Relaxed crystal structures

GaCr3S6 (P3m1), relaxed in r2SCAN:
{"group": "P3m1", "cell": {"a": 7.043, "c": 17.171}, "sites": [["Ga", "1a", 0, 0, 0], ["Ga", "1a", 0, 0, 0.2554], ["Ga", "1b", "1/3", "2/3", 0.3374], ["Ga", "1c", "2/3", "1/3", 0.6774], ["Cr", "1a", 0, 0, 0.625], ["Cr", "1b", "1/3", "2/3", 0.9469], ["Cr", "1c", "2/3", "1/3", 0.2987], ["Cr", "3d", 0.1765, 0.8235, 0.7993], ["Cr", "3d", 0.5021, 0.4979, 0.1258], ["Cr", "3d", 0.8375, 0.1625, 0.4677], ["S", "1a", 0, 0, 0.3873], ["S", "1a", 0, 0, 0.8702], ["S", "1b", "1/3", "2/3", 0.2029], ["S", "1b", "1/3", "2/3", 0.7217], ["S", "1c", "2/3", "1/3", 0.0543], ["S", "1c", "2/3", "1/3", 0.5393], ["S", "3d", 0.1554, 0.8446, 0.5426], ["S", "3d", 0.1792, 0.8208, 0.0463], ["S", "3d", 0.4939, 0.5061, 0.8765], ["S", "3d", 0.5102, 0.4898, 0.3822], ["S", "3d", 0.8217, 0.1783, 0.2096], ["S", "3d", 0.8456, 0.1544, 0.7164]]}

GaCr3S6 (I41/amd), relaxed in r2SCAN:
{"group": "I4_1/amd", "origin": 2, "cell": {"a": 7.046, "c": 29.806}, "sites": [["Ga", "8e", 0, 0.25, 0.2047], ["Cr", "8c", 0, 0, 0], ["Cr", "16h", 0, -0.0124, 0.3312], ["S", "16h", 0, -0.015, 0.2507], ["S", "16h", 0, 0.0185, 0.0797], ["S", "16h", 0, 0.0185, 0.4128]]}

Dy3CrS6 (Pnnm), relaxed in r2SCAN:
{"group": "Pnnm", "cell": {"a": 13.283, "b": 15.94, "c": 3.762}, "sites": [["Dy", "4g", 0.2437, 0.0988, 0], ["Dy", "4g", 0.3179, 0.8524, 0], ["Dy", "4g", 0.4511, 0.2791, 0], ["Cr", "2a", 0, 0, 0], ["Cr", "2c", 0, 0.5, 0], ["S", "4g", 0.1042, 0.247, 0], ["S", "4g", 0.1195, 0.8916, 0], ["S", "4g", 0.1804, 0.48, 0], ["S", "4g", 0.1879, 0.7104, 0], ["S", "4g", 0.417, 0.5752, 0], ["S", "4g", 0.4787, 0.0978, 0]]}
